Relaxed structures from a DFT study of these cases:
- MoOF4 adsorbed on a full inhibitor layer of aniline (bound by aniline → C6H6N* + ½ H2; 2.6 per nm²) on bare Mo(110)
- the reaction MoOF4 → MoF4* + O* at a full inhibitor layer of aniline (bound by aniline → C6H6N* + ½ H2; 2.6 per nm²) on bare Mo(110)
- the reaction MoOF4 → MoOF3* + F* at a full inhibitor layer of aniline (bound by aniline → C6H6N* + ½ H2; 2.6 per nm²) on bare Mo(110)
- the reaction [C6H5N]H* + MoOF4 → [C6H5N]MoOF3* + HF at a full inhibitor layer of aniline (bound by aniline → C6H6N* + ½ H2; 2.6 per nm²) on bare Mo(110)
- MoOF4 adsorbed on a full inhibitor layer of aniline (bound by aniline → C6H6N* + ½ H2; 2.6 per nm²), less one molecule per cell, on bare Mo(110)
- the reaction MoOF4 → MoOF3* + F* at a full inhibitor layer of aniline (bound by aniline → C6H6N* + ½ H2; 2.6 per nm²), less one molecule per cell, on bare Mo(110)

They can include metastable forms and reference structures, such as a clean host or a free molecule. Learned potentials proposed many of the starting structures, and made any amorphous part.

A slab (C24F4H24Mo89N4O), relaxed in r2SCAN+rVV10 with the first 44 atoms held:
146
Lattice="12.9631 0 0 -6.1003 11.8623 0 0 0 25" pbc="T T F"
Mo 6.482 0 6
Mo 9.15 0.539 6
Mo 11.819 1.078 6
Mo 1.525 1.618 6
Mo 4.194 2.157 6
Mo 6.863 2.696 6
Mo 9.532 3.235 6
Mo -0.762 3.774 6
Mo 1.906 4.314 6
Mo 4.575 4.853 6
Mo 7.244 5.392 6
Mo -3.05 5.931 6
Mo -0.381 6.47 6
Mo 2.288 7.01 6
Mo 4.957 7.549 6
Mo 7.625 8.088 6
Mo -2.669 8.627 6
Mo 0 9.166 6
Mo 2.669 9.706 6
Mo 5.338 10.245 6
Mo -4.957 10.784 6
Mo -2.288 11.323 6
Mo 0 0 8.223
Mo 2.669 0.539 8.223
Mo 5.338 1.078 8.223
Mo 8.007 1.618 8.223
Mo 10.676 2.157 8.223
Mo 0.381 2.696 8.223
Mo 3.05 3.235 8.223
Mo 5.719 3.774 8.223
Mo 8.388 4.314 8.223
Mo -1.906 4.853 8.223
Mo 0.763 5.392 8.223
Mo 3.431 5.931 8.223
Mo 6.1 6.47 8.223
Mo 8.769 7.01 8.223
Mo -1.525 7.549 8.223
Mo 1.144 8.088 8.223
Mo 3.813 8.627 8.223
Mo 6.482 9.166 8.223
Mo -3.813 9.706 8.223
Mo -1.144 10.245 8.223
Mo 1.525 10.784 8.223
Mo 4.194 11.323 8.223
Mo 11.82 1.064 10.44
Mo 1.515 1.599 10.377
Mo 6.869 2.682 10.439
Mo 9.538 3.233 10.439
Mo 4.587 4.854 10.429
Mo 2.288 6.995 10.438
Mo 4.948 7.528 10.376
Mo -2.665 8.612 10.44
Mo 0.004 9.166 10.44
Mo -4.946 10.786 10.429
Mo 6.474 0.045 10.463
Mo 9.174 0.539 10.516
Mo 4.187 2.156 10.476
Mo -0.79 3.801 10.458
Mo 1.916 4.31 10.472
Mo 7.233 5.407 10.457
Mo -3.057 5.974 10.463
Mo -0.358 6.471 10.514
Mo 7.618 8.086 10.475
Mo 2.64 9.733 10.458
Mo 5.348 10.242 10.473
Mo -2.3 11.338 10.457
Mo 0.498 2.655 12.539
Mo 8.463 4.294 12.533
Mo 3.929 8.585 12.536
Mo -1.075 10.232 12.538
Mo 2.705 0.546 12.612
Mo 3.032 3.25 12.579
Mo 5.643 3.76 12.629
Mo -1.854 4.833 12.607
Mo 3.439 5.922 12.637
Mo 6.14 6.476 12.608
Mo 6.458 9.183 12.578
Mo -3.897 9.686 12.627
Mo 1.582 10.76 12.612
Mo -6.09 11.853 12.641
Mo 7.984 1.696 12.736
Mo 10.761 2.134 12.712
Mo -1.55 7.627 12.737
Mo 1.228 8.066 12.709
Mo 5.337 1.028 12.774
Mo 0.71 5.443 12.761
Mo 8.759 6.96 12.794
Mo 4.138 11.376 12.768
N 7.358 5.886 14.336
N -2.163 11.79 14.301
N -0.694 4.608 14.391
N 2.734 10.542 14.399
C 7.08 4.465 14.475
C -2.448 10.374 14.462
C -0.627 3.182 14.562
C 2.796 9.118 14.561
C 0.794 1.149 14.734
C 0.694 2.603 14.708
C 8.17 3.518 14.69
C 4.218 7.085 14.721
C 4.118 8.538 14.701
C -1.362 9.422 14.68
C 11.293 0.936 14.802
C 6.564 1.634 14.844
C 5.479 2.603 14.816
C 5.748 4.014 14.797
C 1.758 6.871 14.802
C -2.972 7.551 14.847
C -4.054 8.525 14.815
C -3.78 9.936 14.792
C 12.608 0.315 14.87
C 7.916 2.12 14.941
C 11.162 2.379 14.853
C 3.072 6.247 14.862
C -1.616 8.027 14.937
C 1.626 8.313 14.853
H -0.416 9.845 15.002
H 1.743 0.761 15.09
H 9.096 3.948 15.055
H 5.169 6.697 15.073
H 4.062 0.357 15.221
H 1.463 3.196 15.198
H -0.896 5.122 15.248
H 7.387 6.346 15.249
H 4.884 9.132 15.196
H 2.42 11.027 15.241
H 10.492 0.368 15.268
H 6.377 0.682 15.327
H 4.533 2.315 15.264
H 5.048 4.692 15.26
H 0.961 6.311 15.283
H -3.169 6.596 15.323
H 7.959 8.254 15.266
H -4.46 10.615 15.281
H 10.364 2.819 15.435
H 3.16 5.315 15.409
H 6.595 11.241 15.411
H 8.616 1.56 15.549
H 0.848 8.744 15.464
H -0.918 7.489 15.567
F 0.786 10.907 16.752
F 4.602 0.165 17.058
F -0.134 8.67 17.596
F -2.472 9.744 17.715
Mo -0.733 10.449 17.836
O -0.406 10.837 19.412

A slab (C24F4H24Mo89N4O, net moment 0.9 μB), relaxed in r2SCAN+rVV10 with the first 44 atoms held:
146
Lattice="12.9631 0 0 -6.1003 11.8623 0 0 0 25" pbc="T T F"
Mo 6.482 0 6
Mo 9.15 0.539 6
Mo 11.819 1.078 6
Mo 1.525 1.618 6
Mo 4.194 2.157 6
Mo 6.863 2.696 6
Mo 9.532 3.235 6
Mo -0.762 3.774 6
Mo 1.906 4.314 6
Mo 4.575 4.853 6
Mo 7.244 5.392 6
Mo -3.05 5.931 6
Mo -0.381 6.47 6
Mo 2.288 7.01 6
Mo 4.957 7.549 6
Mo 7.625 8.088 6
Mo -2.669 8.627 6
Mo 0 9.166 6
Mo 2.669 9.706 6
Mo 5.338 10.245 6
Mo -4.957 10.784 6
Mo -2.288 11.323 6
Mo 0 0 8.223
Mo 2.669 0.539 8.223
Mo 5.338 1.078 8.223
Mo 8.007 1.618 8.223
Mo 10.676 2.157 8.223
Mo 0.381 2.696 8.223
Mo 3.05 3.235 8.223
Mo 5.719 3.774 8.223
Mo 8.388 4.314 8.223
Mo -1.906 4.853 8.223
Mo 0.763 5.392 8.223
Mo 3.431 5.931 8.223
Mo 6.1 6.47 8.223
Mo 8.769 7.01 8.223
Mo -1.525 7.549 8.223
Mo 1.144 8.088 8.223
Mo 3.813 8.627 8.223
Mo 6.482 9.166 8.223
Mo -3.813 9.706 8.223
Mo -1.144 10.245 8.223
Mo 1.525 10.784 8.223
Mo 4.194 11.323 8.223
Mo 11.82 1.063 10.439
Mo 1.516 1.598 10.377
Mo 6.87 2.685 10.433
Mo 9.539 3.232 10.437
Mo 4.586 4.854 10.429
Mo 2.287 6.995 10.438
Mo 4.947 7.528 10.375
Mo -2.66 8.612 10.442
Mo 0.001 9.165 10.441
Mo -4.946 10.785 10.431
Mo 6.472 0.044 10.469
Mo 9.175 0.539 10.516
Mo 4.186 2.157 10.476
Mo -0.789 3.8 10.457
Mo 1.916 4.31 10.472
Mo 7.233 5.406 10.456
Mo -3.057 5.972 10.462
Mo -0.358 6.471 10.515
Mo 7.616 8.086 10.473
Mo 2.638 9.734 10.458
Mo 5.346 10.242 10.474
Mo -2.299 11.335 10.46
Mo 0.502 2.654 12.536
Mo 8.464 4.292 12.532
Mo 3.928 8.584 12.534
Mo 2.703 0.547 12.616
Mo 3.033 3.249 12.582
Mo 5.648 3.76 12.627
Mo -1.852 4.83 12.606
Mo 3.436 5.925 12.64
Mo 6.138 6.477 12.607
Mo 6.456 9.181 12.579
Mo -3.902 9.677 12.625
Mo -1.091 10.242 12.559
Mo 1.588 10.756 12.616
Mo -6.087 11.85 12.644
Mo 7.992 1.698 12.733
Mo 10.766 2.132 12.713
Mo -1.552 7.626 12.737
Mo 1.224 8.067 12.711
Mo 5.35 1.035 12.752
Mo 0.709 5.443 12.76
Mo 8.757 6.955 12.794
Mo 4.14 11.373 12.772
N 7.356 5.885 14.332
N -2.138 11.74 14.271
N -0.691 4.606 14.388
N 2.739 10.542 14.402
C 7.085 4.464 14.47
C -2.445 10.333 14.453
C -0.622 3.18 14.557
C 2.799 9.118 14.562
C 0.805 1.149 14.729
C 0.704 2.603 14.701
C 8.177 3.521 14.69
C 4.226 7.088 14.719
C 4.124 8.542 14.697
C -1.364 9.379 14.682
C 11.303 0.933 14.806
C 6.576 1.635 14.833
C 5.488 2.6 14.813
C 5.753 4.011 14.796
C 1.768 6.869 14.8
C -2.987 7.527 14.849
C -4.062 8.509 14.818
C -3.781 9.917 14.789
C 12.621 0.314 14.87
C 7.925 2.123 14.937
C 11.171 2.376 14.855
C 3.083 6.248 14.863
C -1.628 7.992 14.944
C 1.631 8.311 14.856
H -0.424 9.798 15.025
H 1.756 0.763 15.086
H 9.101 3.953 15.06
H 5.178 6.703 15.069
H 4.173 0.289 15.189
H 1.467 3.195 15.201
H -0.888 5.118 15.248
H 7.385 6.345 15.245
H 4.887 9.137 15.193
H 2.391 11.018 15.236
H 10.504 0.366 15.275
H 6.393 0.682 15.316
H 4.546 2.304 15.264
H 5.053 4.688 15.26
H 0.973 6.307 15.283
H -3.191 6.572 15.32
H 7.95 8.245 15.27
H -4.444 10.602 15.292
H 10.373 2.816 15.437
H 3.173 5.317 15.412
H 6.61 11.24 15.411
H 8.622 1.559 15.546
H 0.864 8.733 15.488
H -0.934 7.454 15.577
F 0.807 10.95 16.644
F 4.627 0.261 16.94
F -0.146 8.733 17.527
F -2.475 9.845 17.611
Mo -0.717 10.539 17.788
O -0.397 10.939 19.364

A slab (C24F4H24Mo89N4O), relaxed in r2SCAN+rVV10 with the first 44 atoms held:
146
Lattice="12.9631 0 0 -6.1003 11.8623 0 0 0 25" pbc="T T F"
Mo 6.482 0 6
Mo 9.15 0.539 6
Mo 11.819 1.078 6
Mo 1.525 1.618 6
Mo 4.194 2.157 6
Mo 6.863 2.696 6
Mo 9.532 3.235 6
Mo -0.762 3.774 6
Mo 1.906 4.314 6
Mo 4.575 4.853 6
Mo 7.244 5.392 6
Mo -3.05 5.931 6
Mo -0.381 6.47 6
Mo 2.288 7.01 6
Mo 4.957 7.549 6
Mo 7.625 8.088 6
Mo -2.669 8.627 6
Mo 0 9.166 6
Mo 2.669 9.706 6
Mo 5.338 10.245 6
Mo -4.957 10.784 6
Mo -2.288 11.323 6
Mo 0 0 8.223
Mo 2.669 0.539 8.223
Mo 5.338 1.078 8.223
Mo 8.007 1.618 8.223
Mo 10.676 2.157 8.223
Mo 0.381 2.696 8.223
Mo 3.05 3.235 8.223
Mo 5.719 3.774 8.223
Mo 8.388 4.314 8.223
Mo -1.906 4.853 8.223
Mo 0.763 5.392 8.223
Mo 3.431 5.931 8.223
Mo 6.1 6.47 8.223
Mo 8.769 7.01 8.223
Mo -1.525 7.549 8.223
Mo 1.144 8.088 8.223
Mo 3.813 8.627 8.223
Mo 6.482 9.166 8.223
Mo -3.813 9.706 8.223
Mo -1.144 10.245 8.223
Mo 1.525 10.784 8.223
Mo 4.194 11.323 8.223
Mo 6.477 0.003 10.45
Mo 1.533 1.627 10.446
Mo 6.871 2.681 10.413
Mo 9.54 3.217 10.425
Mo 4.565 4.857 10.443
Mo 7.23 5.41 10.442
Mo -0.411 6.482 10.446
Mo 4.941 7.565 10.376
Mo -2.674 8.623 10.442
Mo 0 9.15 10.431
Mo -4.921 10.804 10.435
Mo 9.18 0.516 10.489
Mo 11.837 1.062 10.457
Mo 4.192 2.134 10.489
Mo -0.776 3.786 10.472
Mo 1.897 4.313 10.494
Mo 9.885 5.949 10.464
Mo 2.256 7.003 10.478
Mo 7.621 8.09 10.476
Mo 2.672 9.725 10.457
Mo 5.359 10.246 10.469
Mo -2.291 11.325 10.471
Mo 3.529 5.97 12.549
Mo 6.426 9.183 12.537
Mo 0.028 0.001 12.607
Mo 7.957 1.655 12.607
Mo 5.734 3.789 12.6
Mo 8.439 4.269 12.602
Mo -1.916 4.828 12.593
Mo 6.09 6.479 12.6
Mo 1.198 8.08 12.578
Mo 3.852 8.593 12.601
Mo -3.899 9.689 12.633
Mo -1.108 10.263 12.581
Mo 1.558 10.701 12.603
Mo 5.429 1.06 12.667
Mo 10.689 2.147 12.703
Mo 0.459 2.7 12.653
Mo 3.063 3.281 12.688
Mo 0.553 5.45 12.726
Mo -1.583 7.6 12.675
Mo 2.705 0.575 12.77
Mo 8.702 6.997 12.805
Mo 4.174 11.395 12.805
O 3.056 4.882 14.143
N -1.959 11.556 14.246
F 2.949 1.935 14.332
N 7.209 6.131 14.375
N 2.694 10.874 14.444
C -0.907 3.109 14.512
N -0.806 4.561 14.495
C 7.037 4.711 14.53
F 1.104 6.518 14.535
H 4.521 8.916 14.492
C -2.294 10.186 14.526
C 0.476 1.031 14.672
C 6.689 1.859 14.741
C -1.253 9.186 14.718
C 12.214 0.254 14.804
C 8.013 2.441 14.798
C 5.554 2.753 14.808
C 8.192 3.891 14.788
C 5.735 4.159 14.795
C -2.993 7.439 14.824
C -4.028 8.467 14.802
C -3.67 9.862 14.797
C 10.951 0.97 14.879
C 10.882 2.403 14.883
C 0.382 2.5 14.885
C -1.608 7.818 14.922
Mo 1.403 4.469 15.037
H -0.268 9.497 15.046
H 2.355 11.68 14.963
H 4.399 0.227 15.077
H 4.92 4.786 15.124
C 3.574 8.695 15.075
H 1.345 0.599 15.155
H 6.585 0.895 15.236
H 4.615 2.406 15.212
H 7.058 6.638 15.246
H -1.178 5.019 15.33
H -3.254 6.477 15.252
H 7.984 8.25 15.273
C 2.682 9.759 15.298
H -4.291 10.573 15.325
H 6.178 11.179 15.349
H 10.168 0.472 15.432
H 8.709 1.86 15.384
H 10.129 2.921 15.445
H 8.999 4.351 15.351
H -0.899 7.177 15.431
H 4.327 6.809 15.757
H 0.707 2.732 15.929
C 3.599 7.593 15.935
F 2.695 3.638 16.226
C 1.801 9.666 16.385
H 1.11 10.483 16.578
F 0.538 5.071 16.675
C 2.703 7.499 16.985
C 1.807 8.545 17.204
H 2.691 6.624 17.622
H 1.108 8.488 18.031

A slab (C24F4H24Mo89N4O), relaxed in r2SCAN+rVV10 with the first 44 atoms held:
146
Lattice="12.9631 0 0 -6.1003 11.8623 0 0 0 25" pbc="T T F"
Mo 6.482 0 6
Mo 9.15 0.539 6
Mo 11.819 1.078 6
Mo 1.525 1.618 6
Mo 4.194 2.157 6
Mo 6.863 2.696 6
Mo 9.532 3.235 6
Mo -0.762 3.774 6
Mo 1.906 4.314 6
Mo 4.575 4.853 6
Mo 7.244 5.392 6
Mo -3.05 5.931 6
Mo -0.381 6.47 6
Mo 2.288 7.01 6
Mo 4.957 7.549 6
Mo 7.625 8.088 6
Mo -2.669 8.627 6
Mo 0 9.166 6
Mo 2.669 9.706 6
Mo 5.338 10.245 6
Mo -4.957 10.784 6
Mo -2.288 11.323 6
Mo 0 0 8.223
Mo 2.669 0.539 8.223
Mo 5.338 1.078 8.223
Mo 8.007 1.618 8.223
Mo 10.676 2.157 8.223
Mo 0.381 2.696 8.223
Mo 3.05 3.235 8.223
Mo 5.719 3.774 8.223
Mo 8.388 4.314 8.223
Mo -1.906 4.853 8.223
Mo 0.763 5.392 8.223
Mo 3.431 5.931 8.223
Mo 6.1 6.47 8.223
Mo 8.769 7.01 8.223
Mo -1.525 7.549 8.223
Mo 1.144 8.088 8.223
Mo 3.813 8.627 8.223
Mo 6.482 9.166 8.223
Mo -3.813 9.706 8.223
Mo -1.144 10.245 8.223
Mo 1.525 10.784 8.223
Mo 4.194 11.323 8.223
Mo 6.476 0 10.448
Mo 11.821 1.057 10.434
Mo 1.526 1.611 10.411
Mo 6.871 2.684 10.429
Mo 1.923 4.28 10.397
Mo 4.574 4.859 10.437
Mo -0.414 6.479 10.446
Mo 4.95 7.564 10.371
Mo -4.922 10.805 10.437
Mo 9.174 0.518 10.493
Mo 4.191 2.13 10.493
Mo 9.555 3.241 10.451
Mo -0.799 3.797 10.464
Mo 7.241 5.409 10.457
Mo 9.901 5.946 10.51
Mo 2.276 7.005 10.461
Mo 7.621 8.087 10.471
Mo -2.674 8.616 10.456
Mo -0.007 9.133 10.46
Mo 2.657 9.711 10.462
Mo 5.352 10.246 10.466
Mo -2.284 11.328 10.47
Mo 3.513 6.001 12.545
Mo 6.423 9.179 12.53
Mo 7.949 1.666 12.604
Mo 0.359 2.648 12.563
Mo 3.018 3.276 12.633
Mo 5.683 3.799 12.616
Mo 8.468 4.272 12.642
Mo 0.817 5.335 12.581
Mo 6.096 6.48 12.596
Mo 3.834 8.571 12.608
Mo -3.892 9.713 12.612
Mo -1.112 10.263 12.578
Mo 1.544 10.704 12.608
Mo -6.081 11.86 12.6
Mo 5.417 1.049 12.7
Mo 10.7 2.131 12.717
Mo 1.167 8.053 12.657
Mo 2.676 0.642 12.779
Mo -1.777 4.858 12.778
Mo 8.697 7.012 12.817
Mo -1.583 7.539 12.772
Mo 4.125 11.393 12.754
O 2.404 4.977 13.897
N -2.021 11.665 14.254
F 2.931 2.092 14.35
N 7.174 6.137 14.385
H 4.608 9.036 14.419
N 2.682 10.907 14.437
C 7.006 4.714 14.535
C -2.386 10.291 14.486
C 0.536 1.056 14.742
C 6.704 1.857 14.742
C -1.363 9.283 14.717
C 12.343 0.23 14.832
C 11.043 0.888 14.813
C 0.445 2.51 14.758
C 8.021 2.458 14.787
C 5.555 2.729 14.801
C -0.839 3.116 14.754
C 8.18 3.912 14.811
C 5.7 4.148 14.796
C -3.138 7.553 14.833
F 1.086 7.653 14.811
C -4.157 8.596 14.775
C -3.763 9.977 14.775
C 10.955 2.326 14.902
N -0.972 4.522 14.902
H 2.353 11.728 14.938
Mo 0.763 5.694 15.042
C -1.759 7.94 14.976
H 4.268 0.308 15.121
C 3.723 8.812 15.096
H -0.391 9.587 15.095
H 1.459 0.673 15.158
H 6.613 0.896 15.245
H 4.631 2.351 15.206
H 1.267 3.043 15.201
H 4.889 4.766 15.164
H 7.83 8.401 15.209
H 10.261 0.357 15.335
H -3.4 6.625 15.331
H 7.056 6.643 15.262
H -4.393 10.707 15.26
H 6.318 11.139 15.345
H 8.727 1.872 15.358
H 10.152 2.796 15.439
H 8.958 4.369 15.417
C 2.821 9.856 15.357
H -1.578 4.754 15.693
H -1.166 7.375 15.674
H 4.578 6.967 15.767
C 3.848 7.741 15.984
F 1.745 4.671 16.299
C 2.062 9.801 16.531
F -0.278 6.283 16.613
H 1.359 10.601 16.748
C 3.057 7.674 17.12
C 2.177 8.722 17.395
H 3.125 6.827 17.789
H 1.564 8.686 18.287

A slab (C24F4H24Mo89N4O), relaxed in r2SCAN+rVV10 with the first 44 atoms held:
146
Lattice="12.9631 0 0 -6.1003 11.8623 0 0 0 25" pbc="T T F"
Mo 6.482 0 6
Mo 9.15 0.539 6
Mo 11.819 1.078 6
Mo 1.525 1.618 6
Mo 4.194 2.157 6
Mo 6.863 2.696 6
Mo 9.532 3.235 6
Mo -0.762 3.774 6
Mo 1.906 4.314 6
Mo 4.575 4.853 6
Mo 7.244 5.392 6
Mo -3.05 5.931 6
Mo -0.381 6.47 6
Mo 2.288 7.01 6
Mo 4.957 7.549 6
Mo 7.625 8.088 6
Mo -2.669 8.627 6
Mo 0 9.166 6
Mo 2.669 9.706 6
Mo 5.338 10.245 6
Mo -4.957 10.784 6
Mo -2.288 11.323 6
Mo 0 0 8.223
Mo 2.669 0.539 8.223
Mo 5.338 1.078 8.223
Mo 8.007 1.618 8.223
Mo 10.676 2.157 8.223
Mo 0.381 2.696 8.223
Mo 3.05 3.235 8.223
Mo 5.719 3.774 8.223
Mo 8.388 4.314 8.223
Mo -1.906 4.853 8.223
Mo 0.763 5.392 8.223
Mo 3.431 5.931 8.223
Mo 6.1 6.47 8.223
Mo 8.769 7.01 8.223
Mo -1.525 7.549 8.223
Mo 1.144 8.088 8.223
Mo 3.813 8.627 8.223
Mo 6.482 9.166 8.223
Mo -3.813 9.706 8.223
Mo -1.144 10.245 8.223
Mo 1.525 10.784 8.223
Mo 4.194 11.323 8.223
Mo 11.821 1.073 10.431
Mo 1.522 1.606 10.378
Mo 4.207 2.129 10.431
Mo 6.862 2.68 10.437
Mo 4.939 7.529 10.386
Mo -2.663 8.606 10.437
Mo 0.007 9.154 10.437
Mo -4.943 10.784 10.414
Mo 6.48 0.032 10.468
Mo 9.164 0.546 10.508
Mo 9.535 3.236 10.451
Mo -0.776 3.795 10.483
Mo 1.917 4.307 10.478
Mo 4.576 4.851 10.45
Mo 7.231 5.412 10.452
Mo -3.062 5.973 10.452
Mo -0.355 6.473 10.495
Mo 2.285 6.986 10.494
Mo 7.619 8.087 10.471
Mo 2.641 9.73 10.46
Mo 5.341 10.238 10.452
Mo -2.298 11.333 10.455
Mo 8.437 4.319 12.543
Mo 3.923 8.65 12.527
Mo -1.075 10.224 12.532
Mo 2.712 0.541 12.605
Mo 0.439 2.552 12.601
Mo 3.037 3.194 12.566
Mo 5.654 3.765 12.605
Mo -1.88 4.857 12.611
Mo 6.128 6.495 12.599
Mo 6.463 9.189 12.561
Mo -3.893 9.678 12.624
Mo 1.557 10.778 12.593
Mo 6.849 11.846 12.575
Mo 7.939 1.71 12.737
Mo 10.697 2.139 12.703
Mo -1.521 7.586 12.725
Mo 5.279 1.051 12.802
Mo 0.686 5.416 12.804
Mo 3.462 5.987 12.762
Mo 8.775 6.976 12.791
Mo 1.223 8.061 12.759
Mo 4.153 11.44 12.786
O 2.331 4.575 13.769
N 7.339 5.913 14.331
N 3.853 0.018 14.363
H 1.465 2.962 14.449
N -0.727 4.566 14.376
N 2.723 10.724 14.375
C -0.743 3.141 14.495
C 7.038 4.499 14.468
C -2.479 10.457 14.505
C 0.562 0.979 14.608
C 2.843 9.322 14.58
C 8.114 3.549 14.702
C 4.192 8.812 14.715
C -1.366 9.554 14.719
C 12.311 0.226 14.81
C 5.415 2.653 14.816
C 5.696 4.061 14.775
C -2.893 7.596 14.845
C -4.015 8.523 14.8
C -3.804 9.95 14.788
C 11.059 0.971 14.858
C 6.496 1.678 14.855
C 7.853 2.154 14.945
C 11.032 2.413 14.872
C 0.553 2.46 14.899
C 1.889 7.082 14.934
C 4.341 7.394 14.893
C -1.558 8.136 14.932
C 1.7 8.502 14.907
H 1.467 0.528 14.995
C 3.235 6.552 15.028
H 9.039 3.979 15.065
H 4.955 9.481 15.104
H -0.456 10.019 15.082
H 3.678 0.522 15.238
H 4.991 4.746 15.218
H 7.395 6.365 15.247
H 5.313 7.025 15.2
H 8.009 8.214 15.248
H 2.467 11.249 15.21
H 6.289 0.724 15.329
H 4.461 2.386 15.259
H -0.785 5.032 15.284
H -3.047 6.633 15.319
H -4.533 10.586 15.268
H 10.256 0.495 15.404
H 1.119 6.47 15.397
H 0.874 8.953 15.438
H 6.263 11.178 15.4
H 10.284 2.907 15.473
H 3.352 5.595 15.508
H -0.836 7.599 15.536
H 8.553 1.602 15.561
F 2.557 1.567 16.615
Mo 1.171 2.957 16.797
F 2.631 4.101 16.837
F 0.024 4.512 17.047
F 0.004 1.93 17.774

A slab (C24F4H24Mo89N4O), relaxed in r2SCAN+rVV10 with the first 44 atoms held:
146
Lattice="12.9631 0 0 -6.1003 11.8623 0 0 0 25" pbc="T T F"
Mo 6.482 0 6
Mo 9.15 0.539 6
Mo 11.819 1.078 6
Mo 1.525 1.618 6
Mo 4.194 2.157 6
Mo 6.863 2.696 6
Mo 9.532 3.235 6
Mo -0.762 3.774 6
Mo 1.906 4.314 6
Mo 4.575 4.853 6
Mo 7.244 5.392 6
Mo -3.05 5.931 6
Mo -0.381 6.47 6
Mo 2.288 7.01 6
Mo 4.957 7.549 6
Mo 7.625 8.088 6
Mo -2.669 8.627 6
Mo 0 9.166 6
Mo 2.669 9.706 6
Mo 5.338 10.245 6
Mo -4.957 10.784 6
Mo -2.288 11.323 6
Mo 0 0 8.223
Mo 2.669 0.539 8.223
Mo 5.338 1.078 8.223
Mo 8.007 1.618 8.223
Mo 10.676 2.157 8.223
Mo 0.381 2.696 8.223
Mo 3.05 3.235 8.223
Mo 5.719 3.774 8.223
Mo 8.388 4.314 8.223
Mo -1.906 4.853 8.223
Mo 0.763 5.392 8.223
Mo 3.431 5.931 8.223
Mo 6.1 6.47 8.223
Mo 8.769 7.01 8.223
Mo -1.525 7.549 8.223
Mo 1.144 8.088 8.223
Mo 3.813 8.627 8.223
Mo 6.482 9.166 8.223
Mo -3.813 9.706 8.223
Mo -1.144 10.245 8.223
Mo 1.525 10.784 8.223
Mo 4.194 11.323 8.223
Mo 11.819 1.072 10.431
Mo 1.526 1.604 10.379
Mo 4.21 2.133 10.434
Mo 6.857 2.68 10.44
Mo 9.89 5.958 10.434
Mo 4.941 7.534 10.387
Mo -2.657 8.602 10.446
Mo 0.015 9.148 10.427
Mo 5.339 10.241 10.448
Mo -4.941 10.785 10.413
Mo 6.469 0.018 10.492
Mo 9.156 0.547 10.508
Mo 9.532 3.233 10.45
Mo -0.775 3.791 10.476
Mo 1.923 4.309 10.475
Mo 4.577 4.855 10.45
Mo 7.231 5.417 10.454
Mo -0.347 6.459 10.466
Mo 2.287 6.989 10.501
Mo 7.626 8.092 10.475
Mo 2.641 9.735 10.467
Mo -2.295 11.33 10.471
Mo 8.434 4.329 12.544
Mo 3.926 8.66 12.525
Mo 2.7 0.551 12.598
Mo 0.432 2.558 12.597
Mo 3.024 3.219 12.563
Mo 5.656 3.786 12.612
Mo -1.886 4.858 12.602
Mo 6.134 6.509 12.601
Mo -1.535 7.536 12.629
Mo 6.465 9.203 12.557
Mo -3.869 9.693 12.636
Mo -1.066 10.184 12.606
Mo 1.551 10.78 12.616
Mo 6.842 11.849 12.571
Mo 7.931 1.71 12.734
Mo 10.687 2.145 12.698
Mo 5.258 1.091 12.814
Mo 0.69 5.41 12.786
Mo 3.465 6.004 12.765
Mo 8.791 6.993 12.801
Mo 1.21 8.059 12.754
Mo 4.166 11.459 12.798
O 2.334 4.602 13.775
N 7.353 5.959 14.341
N 3.788 0.179 14.387
H 1.464 2.946 14.427
N -0.719 4.586 14.357
N 2.761 10.757 14.381
C -0.742 3.162 14.488
C 7.047 4.544 14.475
C -2.475 10.618 14.537
C 0.523 0.983 14.601
C 2.881 9.359 14.594
C 8.117 3.595 14.712
C 4.217 8.827 14.716
C 12.26 0.248 14.807
C 5.42 2.699 14.817
C 5.702 4.107 14.777
C -2.702 7.74 14.776
C -1.398 8.385 14.805
C -3.887 8.583 14.8
C -1.288 9.837 14.793
C -3.769 10.019 14.8
C 11.024 1.012 14.87
C 6.498 1.721 14.859
C 7.855 2.197 14.944
C 0.543 2.466 14.896
C 11.023 2.452 14.869
C 4.338 7.405 14.893
C 1.725 8.562 14.909
H 1.414 0.518 15
C 3.214 6.589 15.045
C 1.879 7.143 14.966
H 9.04 4.026 15.076
H 5 9.48 15.091
H 3.554 0.691 15.244
H 4.997 4.79 15.226
H 5.304 7.018 15.196
H 2.491 11.283 15.211
H 6.289 0.771 15.34
H 4.468 2.439 15.266
H -0.763 5.065 15.26
H 7.377 6.415 15.257
H -2.758 6.783 15.286
H 8.181 8.201 15.281
H -4.548 10.6 15.273
H 10.219 0.555 15.428
H 1.1 6.549 15.436
H -0.646 7.835 15.355
H 0.892 9.059 15.381
H -0.5 10.333 15.351
H 6.205 11.202 15.401
H 10.284 2.963 15.465
H 3.318 5.626 15.517
H 8.553 1.643 15.559
F 2.452 1.5 16.678
Mo 1.17 2.991 16.779
F 2.713 4.027 16.779
F 0.132 4.627 16.974
F -0.085 2.072 17.758
